Relaxed structures from a DFT study of the Σ99 (771)[1-10] symmetric tilt grain boundary in fcc Cu

They can include metastable forms and reference structures, such as a clean host or a free molecule. Learned potentials proposed many of the starting structures, and made any amorphous part.

One form of the boundary (Cu112), relaxed in r2SCAN:
112
Lattice="2.5284 0 0 -1.2642 12.5785 0 0 0 40.7465" pbc="T T T"
Cu 1.264 5.46 0.174
Cu 1.264 1.911 0.526
Cu 0 10.934 0.894
Cu 0 7.356 1.253
Cu 0 3.807 1.612
Cu 0 0.274 1.969
Cu 1.264 9.276 2.322
Cu 1.264 5.686 2.704
Cu 1.264 2.174 3.055
Cu 0 11.218 3.402
Cu 0 7.584 3.748
Cu 0 4.038 4.162
Cu 0 0.57 4.503
Cu 1.264 9.541 4.789
Cu 1.264 5.884 5.256
Cu 1.264 2.442 5.635
Cu 0 11.524 5.898
Cu 0 7.803 6.176
Cu 0 4.264 6.78
Cu 0 0.874 7.093
Cu 1.264 9.813 7.204
Cu 1.264 6.074 7.878
Cu 1.264 2.764 8.348
Cu 0 11.716 8.388
Cu 0 8.084 8.497
Cu 0 0.971 9.64
Cu 0 4.639 9.64
Cu 1.264 9.938 9.64
Cu 0 8.084 10.783
Cu 1.264 2.764 10.932
Cu 0 11.716 10.891
Cu 1.264 6.074 11.401
Cu 1.264 9.813 12.076
Cu 0 0.874 12.187
Cu 0 4.264 12.499
Cu 0 7.803 13.104
Cu 0 11.524 13.381
Cu 1.264 2.442 13.644
Cu 1.264 5.884 14.023
Cu 1.264 9.541 14.49
Cu 0 0.57 14.777
Cu 0 4.038 15.117
Cu 0 7.584 15.532
Cu 0 11.218 15.878
Cu 1.264 2.174 16.224
Cu 1.264 5.686 16.575
Cu 1.264 9.276 16.958
Cu 0 0.274 17.31
Cu 0 3.807 17.667
Cu 0 7.356 18.026
Cu 0 10.934 18.385
Cu 1.264 1.911 18.754
Cu 1.264 5.46 19.106
Cu 1.264 9.018 19.462
Cu 0 0 19.826
Cu 0 3.56 20.19
Cu 0 7.119 20.547
Cu 0 10.668 20.899
Cu 1.264 1.644 21.268
Cu 1.264 5.223 21.626
Cu 1.264 8.772 21.986
Cu 1.264 12.305 22.343
Cu 0 3.303 22.695
Cu 0 6.893 23.078
Cu 0 10.405 23.428
Cu 1.264 1.361 23.775
Cu 1.264 4.995 24.121
Cu 1.264 8.541 24.535
Cu 1.264 12.009 24.876
Cu 0 3.038 25.162
Cu 0 6.695 25.629
Cu 0 10.136 26.008
Cu 1.264 1.055 26.271
Cu 1.264 4.775 26.549
Cu 1.264 8.315 27.154
Cu 1.264 11.704 27.466
Cu 0 2.765 27.577
Cu 0 6.505 28.251
Cu 0 9.814 28.721
Cu 1.264 0.863 28.761
Cu 1.264 4.495 28.87
Cu 0 2.64 30.013
Cu 1.264 7.94 30.013
Cu 1.264 11.607 30.013
Cu 1.264 4.495 31.156
Cu 1.264 0.863 31.265
Cu 0 9.814 31.305
Cu 0 6.505 31.775
Cu 0 2.765 32.449
Cu 1.264 11.704 32.56
Cu 1.264 8.315 32.872
Cu 1.264 4.775 33.477
Cu 1.264 1.055 33.755
Cu 0 10.136 34.018
Cu 0 6.695 34.397
Cu 0 3.038 34.863
Cu 1.264 12.009 35.15
Cu 1.264 8.541 35.49
Cu 1.264 4.995 35.905
Cu 1.264 1.361 36.251
Cu 0 10.405 36.598
Cu 0 6.893 36.948
Cu 0 3.303 37.331
Cu 1.264 12.305 37.683
Cu 1.264 8.772 38.04
Cu 1.264 5.223 38.4
Cu 1.264 1.644 38.758
Cu 0 10.668 39.127
Cu 0 7.119 39.479
Cu 0 3.56 39.835
Cu 0 0 40.2
Cu 1.264 9.018 40.564

One form of the boundary (Cu112), relaxed in r2SCAN:
112
Lattice="2.5284 0 0 -1.2642 12.5785 0 0 0 40.6844" pbc="T T T"
Cu 0.632 7.733 0.181
Cu 0.632 4.165 0.562
Cu 0.632 0.656 0.905
Cu -0.632 9.674 1.242
Cu 1.896 6.055 1.63
Cu 1.896 2.531 2.014
Cu 0.632 11.61 2.333
Cu 0.632 7.991 2.655
Cu 0.632 4.389 3.115
Cu 0.632 0.925 3.468
Cu -0.632 9.951 3.717
Cu -0.632 6.295 4.115
Cu 1.896 2.775 4.621
Cu 0.632 11.87 4.866
Cu 0.632 8.259 5.085
Cu 0.632 4.649 5.683
Cu 0.632 1.167 6.082
Cu -0.632 10.154 6.185
Cu -0.632 6.641 6.546
Cu 1.896 3.084 7.309
Cu 0.632 11.944 7.389
Cu 0.632 8.485 7.536
Cu 0.632 5.296 8.148
Cu 0.632 1.121 8.604
Cu -0.632 10.187 8.724
Cu -0.632 7.404 9.32
Cu 0.632 3.357 9.56
Cu 0.632 11.853 9.996
Cu 0.632 5.68 10.563
Cu 0.632 9.292 10.679
Cu 1.896 1.515 10.759
Cu 1.896 3.871 11.673
Cu -0.632 7.449 11.865
Cu -0.632 11.08 12.061
Cu 0.632 2.037 12.771
Cu 0.632 5.587 13.047
Cu 0.632 9.175 13.225
Cu 1.896 0.082 13.595
Cu 1.896 3.699 14.164
Cu -0.632 7.291 14.395
Cu -0.632 10.795 14.678
Cu 0.632 1.734 15.175
Cu 0.632 5.381 15.535
Cu 0.632 8.926 15.809
Cu 0.632 12.409 16.177
Cu 1.896 3.432 16.61
Cu -0.632 7.033 16.933
Cu -0.632 10.539 17.261
Cu 0.632 1.498 17.651
Cu 0.632 5.109 18.024
Cu 0.632 8.661 18.366
Cu 0.632 12.176 18.715
Cu 1.896 3.174 19.092
Cu -0.632 6.764 19.457
Cu -0.632 10.293 19.806
Cu 0.632 1.247 20.158
Cu 0.632 4.846 20.523
Cu 0.632 8.413 20.905
Cu 0.632 11.922 21.248
Cu 1.896 2.904 21.584
Cu -0.632 6.523 21.972
Cu -0.632 10.048 22.356
Cu 0.632 0.969 22.676
Cu 0.632 4.588 22.997
Cu 0.632 8.19 23.457
Cu 0.632 11.653 23.81
Cu 1.896 2.627 24.059
Cu 1.896 6.284 24.457
Cu -0.632 9.803 24.963
Cu 0.632 0.708 25.208
Cu 0.632 4.319 25.427
Cu 0.632 7.929 26.025
Cu 0.632 11.411 26.425
Cu 1.896 2.425 26.528
Cu 1.896 5.937 26.888
Cu 0.632 0.634 27.731
Cu -0.632 9.495 27.652
Cu 0.632 4.093 27.878
Cu 0.632 7.282 28.491
Cu 0.632 11.458 28.946
Cu 1.896 2.391 29.066
Cu 1.896 5.175 29.662
Cu 0.632 9.221 29.902
Cu 0.632 0.726 30.339
Cu 0.632 6.899 30.905
Cu 0.632 3.286 31.022
Cu -0.632 11.063 31.101
Cu -0.632 8.708 32.015
Cu 1.896 5.13 32.208
Cu 1.896 1.499 32.403
Cu 0.632 10.541 33.114
Cu 0.632 6.991 33.389
Cu 0.632 3.404 33.567
Cu -0.632 12.497 33.937
Cu -0.632 8.879 34.507
Cu 1.896 5.287 34.738
Cu 1.896 1.784 35.02
Cu 0.632 10.845 35.517
Cu 0.632 7.198 35.877
Cu 0.632 3.653 36.151
Cu 0.632 0.17 36.519
Cu -0.632 9.147 36.952
Cu 1.896 5.545 37.275
Cu 1.896 2.04 37.603
Cu 0.632 11.08 37.994
Cu 0.632 7.47 38.367
Cu 0.632 3.917 38.708
Cu 0.632 0.402 39.057
Cu -0.632 9.405 39.434
Cu 1.896 5.815 39.799
Cu 1.896 2.286 40.149
Cu 0.632 11.331 40.5

One form of the boundary (Cu114), relaxed in r2SCAN:
114
Lattice="2.5284 0 0 -1.2642 12.5785 0 0 0 41.2856" pbc="T T T"
Cu -0.632 7.569 0.141
Cu 1.896 4.011 0.508
Cu 1.896 0.49 0.86
Cu 0.632 9.506 1.212
Cu 0.632 5.903 1.578
Cu 0.632 2.363 1.959
Cu -0.632 11.437 2.295
Cu -0.632 7.842 2.626
Cu 1.896 4.227 3.045
Cu 1.896 0.742 3.413
Cu 0.632 9.801 3.702
Cu 0.632 6.149 4.05
Cu 0.632 2.579 4.545
Cu -0.632 11.714 4.845
Cu -0.632 8.126 5.072
Cu 1.896 4.455 5.557
Cu 1.896 0.996 6.043
Cu 0.632 10.039 6.199
Cu 0.632 6.461 6.456
Cu 0.632 2.847 7.257
Cu -0.632 11.862 7.408
Cu -0.632 8.365 7.534
Cu 1.896 4.901 7.954
Cu 1.896 1.083 8.645
Cu 0.632 10.123 8.75
Cu 0.632 6.748 8.896
Cu 1.896 3.335 9.692
Cu -0.632 11.846 9.986
Cu -0.632 8.417 10.113
Cu 1.896 5.757 10.716
Cu 0.632 1.554 10.864
Cu 0.632 10.073 11.394
Cu 0.632 3.936 11.819
Cu 0.632 7.568 12.093
Cu 0.632 12.331 12.112
Cu 1.896 2.133 12.972
Cu 1.896 5.681 13.217
Cu -0.632 9.336 13.46
Cu 0.632 0.311 14.107
Cu 0.632 3.83 14.358
Cu 0.632 7.411 14.598
Cu 0.632 10.936 14.951
Cu 1.896 1.963 15.488
Cu 1.896 5.525 15.74
Cu -0.632 9.055 16.035
Cu 0.632 0 16.513
Cu 0.632 3.629 16.868
Cu 0.632 7.175 17.156
Cu 0.632 10.673 17.521
Cu 1.896 1.688 17.942
Cu 1.896 5.282 18.273
Cu -0.632 8.801 18.605
Cu -0.632 12.336 18.99
Cu 0.632 3.355 19.359
Cu 0.632 6.921 19.704
Cu 0.632 10.442 20.058
Cu 1.896 1.42 20.427
Cu 1.896 5.01 20.784
Cu -0.632 8.568 21.151
Cu -0.632 12.089 21.503
Cu 0.632 3.072 21.854
Cu 0.632 6.675 22.221
Cu 0.632 10.215 22.602
Cu 1.896 1.142 22.938
Cu 1.896 4.736 23.269
Cu -0.632 8.351 23.688
Cu -0.632 11.837 24.056
Cu 0.632 2.777 24.345
Cu 0.632 6.429 24.693
Cu 0.632 10 25.188
Cu 1.896 0.865 25.487
Cu 1.896 4.452 25.714
Cu -0.632 8.123 26.2
Cu -0.632 11.582 26.686
Cu 0.632 2.54 26.842
Cu 0.632 6.118 27.099
Cu 0.632 9.732 27.899
Cu 1.896 0.716 28.051
Cu 1.896 4.214 28.176
Cu -0.632 7.677 28.597
Cu -0.632 11.495 29.288
Cu 0.632 2.456 29.393
Cu 0.632 5.83 29.539
Cu -0.632 9.243 30.335
Cu 1.896 0.732 30.628
Cu 1.896 4.161 30.756
Cu -0.632 6.821 31.359
Cu 0.632 11.025 31.507
Cu 0.632 2.506 32.037
Cu 0.632 8.642 32.462
Cu 0.632 5.011 32.736
Cu 0.632 0.248 32.755
Cu -0.632 10.445 33.615
Cu -0.632 6.897 33.859
Cu 1.896 3.243 34.102
Cu 0.632 12.267 34.749
Cu 0.632 8.748 35.001
Cu 0.632 5.168 35.241
Cu 0.632 1.642 35.594
Cu -0.632 10.616 36.131
Cu -0.632 7.053 36.383
Cu 1.896 3.524 36.677
Cu 1.896 0 37.156
Cu 0.632 8.949 37.511
Cu 0.632 5.404 37.799
Cu 0.632 1.905 38.164
Cu -0.632 10.891 38.585
Cu -0.632 7.297 38.916
Cu 1.896 3.778 39.248
Cu 1.896 0.243 39.632
Cu 0.632 9.224 40.002
Cu 0.632 5.658 40.347
Cu 0.632 2.136 40.701
Cu -0.632 11.158 41.07

One form of the boundary (Cu222), relaxed in r2SCAN:
222
Lattice="5.0567 0 0 1.2642 12.5785 0 0 0 40.3372" pbc="T T T"
Cu 3.16 8.207 0.256
Cu 5.688 8.208 0.256
Cu 0.632 4.637 0.618
Cu 3.16 4.639 0.619
Cu 0.632 1.06 0.971
Cu 3.16 1.061 1.006
Cu 1.896 10.107 1.343
Cu 4.424 10.106 1.344
Cu 1.895 6.566 1.691
Cu 4.424 6.566 1.691
Cu 1.899 2.97 2.048
Cu 4.42 2.97 2.048
Cu 3.162 11.981 2.443
Cu 5.685 11.981 2.447
Cu 3.159 8.478 2.781
Cu 5.688 8.479 2.781
Cu 0.631 4.911 3.109
Cu 3.159 4.916 3.108
Cu 0.631 1.284 3.453
Cu 3.159 1.28 3.559
Cu 4.423 10.349 3.898
Cu 1.895 10.353 3.898
Cu 1.894 6.858 4.204
Cu 4.424 6.859 4.204
Cu 1.905 3.221 4.505
Cu 4.413 3.22 4.505
Cu 3.166 12.193 5.018
Cu 5.681 12.194 5.019
Cu 3.158 8.749 5.349
Cu 5.688 8.751 5.348
Cu 0.63 5.201 5.572
Cu 3.16 5.203 5.571
Cu 0.631 1.52 5.858
Cu 3.159 1.474 6.173
Cu 1.895 10.591 6.519
Cu 4.423 10.586 6.517
Cu 1.893 7.121 6.743
Cu 4.424 7.124 6.744
Cu 1.908 3.495 6.893
Cu 4.409 3.493 6.893
Cu 3.168 12.394 7.679
Cu 5.678 12.394 7.678
Cu 0.629 5.385 8.035
Cu 3.159 5.391 8.034
Cu 3.158 8.993 7.982
Cu 5.687 8.996 7.982
Cu 0.631 1.809 8.143
Cu 3.159 1.381 9.268
Cu 1.92 3.597 9.268
Cu 4.395 3.596 9.268
Cu 1.893 7.216 9.268
Cu 4.424 7.219 9.268
Cu 1.894 10.829 9.268
Cu 4.423 10.849 9.268
Cu 0.631 1.809 10.392
Cu 0.629 5.385 10.5
Cu 3.159 5.391 10.501
Cu 3.158 8.993 10.554
Cu 5.687 8.996 10.554
Cu 3.168 12.394 10.856
Cu 5.678 12.394 10.858
Cu 1.908 3.495 11.643
Cu 4.409 3.493 11.643
Cu 1.893 7.121 11.792
Cu 4.424 7.124 11.792
Cu 1.895 10.591 12.017
Cu 4.423 10.586 12.019
Cu 3.159 1.474 12.362
Cu 0.631 1.52 12.678
Cu 0.63 5.201 12.964
Cu 3.16 5.203 12.964
Cu 3.158 8.749 13.187
Cu 5.688 8.751 13.187
Cu 3.166 12.193 13.517
Cu 5.681 12.194 13.516
Cu 1.905 3.221 14.031
Cu 4.413 3.22 14.03
Cu 1.894 6.858 14.331
Cu 4.424 6.859 14.331
Cu 4.423 10.349 14.638
Cu 1.895 10.353 14.638
Cu 3.159 1.28 14.977
Cu 0.631 1.284 15.083
Cu 0.631 4.911 15.427
Cu 3.159 4.916 15.428
Cu 3.159 8.478 15.755
Cu 5.688 8.479 15.755
Cu 3.162 11.981 16.092
Cu 5.685 11.981 16.088
Cu 1.899 2.97 16.488
Cu 4.42 2.97 16.487
Cu 1.895 6.566 16.845
Cu 4.424 6.566 16.844
Cu 1.896 10.107 17.193
Cu 4.424 10.106 17.191
Cu 3.16 1.061 17.53
Cu 0.632 1.06 17.564
Cu 0.632 4.637 17.918
Cu 3.16 4.639 17.917
Cu 3.16 8.207 18.28
Cu 5.688 8.208 18.279
Cu 3.161 11.752 18.636
Cu 5.688 11.753 18.624
Cu 1.897 2.72 18.989
Cu 4.424 2.721 18.988
Cu 1.896 6.29 19.352
Cu 4.425 6.289 19.352
Cu 1.897 9.858 19.716
Cu 4.424 9.858 19.715
Cu 0.633 0.826 20.08
Cu 3.16 0.826 20.069
Cu 0.633 4.371 20.425
Cu 3.161 4.371 20.424
Cu 3.161 7.94 20.788
Cu 5.689 7.941 20.787
Cu 5.689 11.519 21.14
Cu 3.161 11.518 21.174
Cu 1.897 2.472 21.513
Cu 4.425 2.472 21.512
Cu 1.897 6.012 21.86
Cu 4.426 6.012 21.859
Cu 1.9 9.609 22.217
Cu 4.422 9.609 22.216
Cu 0.635 0.597 22.616
Cu 3.159 0.597 22.612
Cu 0.633 4.099 22.949
Cu 3.162 4.101 22.95
Cu 3.162 7.663 23.276
Cu 5.69 7.667 23.278
Cu 5.69 11.295 23.621
Cu 3.161 11.298 23.727
Cu 1.898 2.229 24.066
Cu 4.426 2.226 24.066
Cu 1.897 5.719 24.373
Cu 4.427 5.72 24.373
Cu 1.908 9.358 24.674
Cu 4.416 9.357 24.674
Cu 0.64 0.385 25.188
Cu 3.155 0.385 25.187
Cu 0.633 3.827 25.517
Cu 3.163 3.829 25.517
Cu 3.161 7.375 25.74
Cu 5.691 7.378 25.74
Cu 5.69 11.058 26.027
Cu 3.162 11.104 26.342
Cu 1.898 1.993 26.686
Cu 4.426 1.987 26.687
Cu 1.897 5.455 26.912
Cu 4.428 5.458 26.912
Cu 1.912 9.085 27.061
Cu 4.412 9.084 27.061
Cu 0.642 0.184 27.847
Cu 3.153 0.185 27.848
Cu 0.634 3.583 28.151
Cu 3.163 3.586 28.151
Cu 3.162 7.187 28.203
Cu 5.692 7.193 28.204
Cu 5.69 10.77 28.312
Cu 1.898 1.729 29.436
Cu 4.427 1.75 29.436
Cu 1.897 5.359 29.436
Cu 4.428 5.362 29.436
Cu 1.926 8.983 29.436
Cu 4.401 8.981 29.436
Cu 3.162 11.198 29.436
Cu 5.69 10.77 30.561
Cu 0.634 3.583 30.722
Cu 3.163 3.586 30.722
Cu 3.162 7.187 30.67
Cu 5.692 7.193 30.669
Cu 0.642 0.184 31.026
Cu 3.153 0.185 31.025
Cu 1.912 9.085 31.811
Cu 4.412 9.084 31.812
Cu 1.897 5.455 31.961
Cu 4.428 5.458 31.961
Cu 1.898 1.993 32.187
Cu 4.426 1.987 32.185
Cu 3.162 11.104 32.531
Cu 5.69 11.058 32.846
Cu 3.161 7.375 33.133
Cu 5.691 7.378 33.133
Cu 0.633 3.827 33.356
Cu 3.163 3.829 33.356
Cu 0.64 0.385 33.685
Cu 3.155 0.385 33.686
Cu 1.908 9.358 34.199
Cu 4.416 9.357 34.199
Cu 1.897 5.719 34.5
Cu 4.427 5.72 34.5
Cu 1.898 2.229 34.806
Cu 4.426 2.226 34.806
Cu 3.161 11.298 35.145
Cu 5.69 11.295 35.251
Cu 3.162 7.663 35.596
Cu 5.69 7.667 35.595
Cu 0.633 4.099 35.923
Cu 3.162 4.101 35.923
Cu 0.635 0.597 36.257
Cu 3.159 0.597 36.261
Cu 1.9 9.609 36.656
Cu 4.422 9.609 36.657
Cu 1.897 6.012 37.013
Cu 4.426 6.012 37.013
Cu 1.897 2.472 37.36
Cu 4.425 2.472 37.361
Cu 3.161 11.518 37.699
Cu 5.689 11.519 37.733
Cu 3.161 7.94 38.085
Cu 5.689 7.941 38.086
Cu 0.633 4.371 38.448
Cu 3.161 4.371 38.449
Cu 0.633 0.826 38.793
Cu 3.16 0.826 38.804
Cu 1.897 9.858 39.157
Cu 4.424 9.858 39.158
Cu 1.896 6.29 39.52
Cu 4.425 6.289 39.521
Cu 1.897 2.72 39.884
Cu 4.424 2.721 39.885
Cu 3.161 11.752 40.237
Cu 5.688 11.753 40.249

The cleaved cell (Cu112), relaxed in r2SCAN:
112
Lattice="2.5284 0 0 -1.2642 12.5785 0 0 0 53.7465" pbc="T T F"
Cu 1.31 9.77 6.972
Cu 0.046 0.764 7.302
Cu 0.046 4.321 7.651
Cu 0.046 7.862 7.925
Cu 0.046 11.45 8.256
Cu 1.31 2.429 8.606
Cu 1.31 5.987 8.954
Cu 1.309 9.524 9.383
Cu 0.045 0.516 9.738
Cu 0.045 4.07 10.091
Cu 0.044 7.603 10.437
Cu 0.044 11.181 10.794
Cu 1.308 2.166 11.154
Cu 1.308 5.714 11.511
Cu 1.307 9.267 11.869
Cu 0.043 0.254 12.233
Cu 0.043 3.811 12.594
Cu 0.042 7.365 12.948
Cu 0.042 10.922 13.3
Cu 1.306 1.907 13.665
Cu 1.305 5.468 14.021
Cu 1.305 9.019 14.376
Cu -1.224 12.573 14.735
Cu 0.039 3.56 15.1
Cu 0.039 7.123 15.46
Cu 0.038 10.667 15.81
Cu 1.302 1.641 16.17
Cu 1.301 5.224 16.53
Cu 1.3 8.772 16.899
Cu -1.229 12.304 17.252
Cu 0.035 3.302 17.597
Cu 0.033 6.893 17.985
Cu 0.032 10.406 18.334
Cu 1.297 1.362 18.674
Cu 1.296 4.995 19.018
Cu 1.293 8.541 19.442
Cu 1.293 12.009 19.78
Cu 0.03 3.039 20.062
Cu 0.027 6.694 20.529
Cu 0.024 10.136 20.911
Cu 1.29 1.059 21.165
Cu 1.291 4.774 21.442
Cu 1.285 8.313 22.051
Cu 1.284 11.71 22.359
Cu 0.023 2.767 22.471
Cu 0.019 6.503 23.145
Cu 1.279 0.866 23.649
Cu 0.015 9.821 23.607
Cu 1.286 4.496 23.76
Cu 0.008 2.64 24.902
Cu 1.272 7.946 24.898
Cu 1.272 11.61 24.901
Cu 1.257 4.49 26.043
Cu 1.265 0.863 26.148
Cu 0 9.818 26.19
Cu -0.004 6.5 26.649
Cu -0.008 2.761 27.334
Cu 1.259 11.706 27.443
Cu 1.258 8.308 27.748
Cu 1.252 4.768 28.359
Cu 1.253 1.05 28.633
Cu -0.01 10.13 28.889
Cu -0.013 6.687 29.269
Cu -0.016 3.03 29.745
Cu 1.25 12.002 30.025
Cu 1.25 8.532 30.359
Cu 1.246 4.985 30.782
Cu 1.246 1.351 31.125
Cu -0.018 10.395 31.463
Cu -0.02 6.882 31.813
Cu -0.022 3.291 32.206
Cu 1.243 12.292 32.551
Cu 1.242 8.76 32.901
Cu 1.241 5.211 33.267
Cu 1.24 1.629 33.625
Cu -0.025 10.652 33.985
Cu -0.026 7.109 34.337
Cu -0.027 3.546 34.703
Cu 1.237 12.56 35.064
Cu 1.236 9.005 35.424
Cu 1.235 5.452 35.777
Cu 1.234 1.89 36.135
Cu -0.031 10.909 36.497
Cu -0.031 7.353 36.855
Cu -0.032 3.796 37.215
Cu 2.496 0.236 37.575
Cu 1.231 9.257 37.937
Cu 1.23 5.701 38.291
Cu 1.23 2.144 38.648
Cu -0.035 11.163 39.014
Cu -0.036 7.604 39.372
Cu -0.036 4.049 39.727
Cu -0.036 0.492 40.085
Cu 1.227 9.508 40.446
Cu 1.227 5.949 40.799
Cu 1.226 2.395 41.155
Cu -0.038 11.417 41.515
Cu -0.038 7.851 41.877
Cu -0.039 4.298 42.237
Cu -0.039 0.749 42.595
Cu 1.225 9.765 42.952
Cu 1.225 6.187 43.31
Cu 1.224 2.653 43.658
Cu -0.04 11.677 44.01
Cu -0.04 8.108 44.363
Cu -0.04 4.57 44.793
Cu -0.04 1.012 45.144
Cu 1.224 10.031 45.49
Cu 1.223 6.445 45.822
Cu 1.224 2.906 46.097
Cu -0.041 11.923 46.445
Cu -0.041 8.351 46.774

The cleaved cell (Cu112), relaxed in r2SCAN:
112
Lattice="2.5284 0 0 -1.2642 12.5785 0 0 0 53.7465" pbc="T T F"
Cu 1.266 2.91 6.653
Cu 1.266 10.033 7.335
Cu 0.001 0.997 7.591
Cu 0.001 4.603 7.944
Cu 0.001 8.119 8.284
Cu 0.001 11.707 8.622
Cu 1.266 2.674 9.041
Cu 1.266 6.241 9.311
Cu 1.266 9.773 9.743
Cu 0.001 0.754 10.091
Cu 0.001 4.345 10.443
Cu 0.001 7.857 10.794
Cu 0.001 11.429 11.154
Cu 1.266 2.421 11.515
Cu 1.266 5.972 11.87
Cu 1.266 9.518 12.227
Cu 0.001 0.506 12.589
Cu 0.001 4.067 12.949
Cu 0.001 7.618 13.305
Cu 0.001 11.176 13.658
Cu 1.266 2.16 14.019
Cu 1.266 5.716 14.379
Cu 1.266 9.272 14.734
Cu 0.001 0.252 15.093
Cu 0.001 3.81 15.456
Cu 0.001 7.367 15.813
Cu 0.001 10.924 16.168
Cu 1.266 1.903 16.532
Cu 1.266 5.464 16.89
Cu 1.266 9.018 17.246
Cu -1.263 12.573 17.607
Cu 0.001 3.557 17.965
Cu 0.001 7.12 18.329
Cu 0.001 10.666 18.679
Cu 1.266 1.641 19.042
Cu 1.266 5.222 19.4
Cu 1.266 8.772 19.766
Cu 1.266 12.302 20.119
Cu 0.001 3.301 20.463
Cu 0.001 6.894 20.853
Cu 0.001 10.403 21.204
Cu 1.266 1.359 21.543
Cu 1.266 4.995 21.884
Cu 1.266 8.54 22.309
Cu 1.266 12.006 22.645
Cu 0.001 3.039 22.922
Cu 0.001 6.695 23.398
Cu 0.001 10.134 23.779
Cu 1.266 1.057 24.03
Cu 1.266 4.774 24.306
Cu 1.266 8.313 24.924
Cu 1.266 11.711 25.224
Cu 0.001 2.767 25.331
Cu 0.001 6.504 26.022
Cu 1.266 0.868 26.516
Cu 0.001 9.825 26.475
Cu 1.266 4.492 26.623
Cu 0.001 2.64 27.764
Cu 1.266 7.954 27.763
Cu 1.266 11.617 27.764
Cu 1.266 4.492 28.906
Cu 1.266 0.868 29.015
Cu 0.001 9.825 29.051
Cu 0.001 6.504 29.504
Cu 0.001 2.766 30.197
Cu 1.266 11.71 30.305
Cu 1.266 8.313 30.602
Cu 1.266 4.774 31.222
Cu 1.266 1.056 31.499
Cu 0.001 10.133 31.748
Cu 0.001 6.695 32.126
Cu 0.001 3.038 32.605
Cu 1.266 12.005 32.883
Cu 1.266 8.539 33.218
Cu 1.266 4.997 33.643
Cu 1.266 1.359 33.986
Cu 0.001 10.401 34.324
Cu 0.001 6.894 34.675
Cu 0.001 3.303 35.064
Cu 1.266 12.301 35.411
Cu 1.266 8.77 35.765
Cu 1.266 5.225 36.128
Cu 1.266 1.642 36.487
Cu 0.001 10.664 36.847
Cu 0.001 7.121 37.201
Cu 0.001 3.561 37.56
Cu -1.263 12.572 37.92
Cu 1.266 9.018 38.288
Cu 1.266 5.466 38.64
Cu 1.266 1.907 38.99
Cu 0.001 10.927 39.36
Cu 0.001 7.363 39.721
Cu 0.001 3.809 40.069
Cu 0.001 0.261 40.424
Cu 1.266 9.276 40.791
Cu 1.266 5.701 41.151
Cu 1.266 2.163 41.502
Cu 0.001 11.2 41.861
Cu 0.001 7.611 42.22
Cu 0.001 4.038 42.585
Cu 0.001 0.543 42.934
Cu 1.266 9.54 43.283
Cu 1.266 5.939 43.649
Cu 1.266 2.427 44.075
Cu 0.001 11.451 44.339
Cu 0.001 7.878 44.683
Cu 0.001 4.309 45.104
Cu 0.001 0.79 45.444
Cu 1.266 9.788 45.812
Cu 1.266 6.209 46.121
Cu 0.001 11.685 46.749
Cu 0.001 8.103 47.093
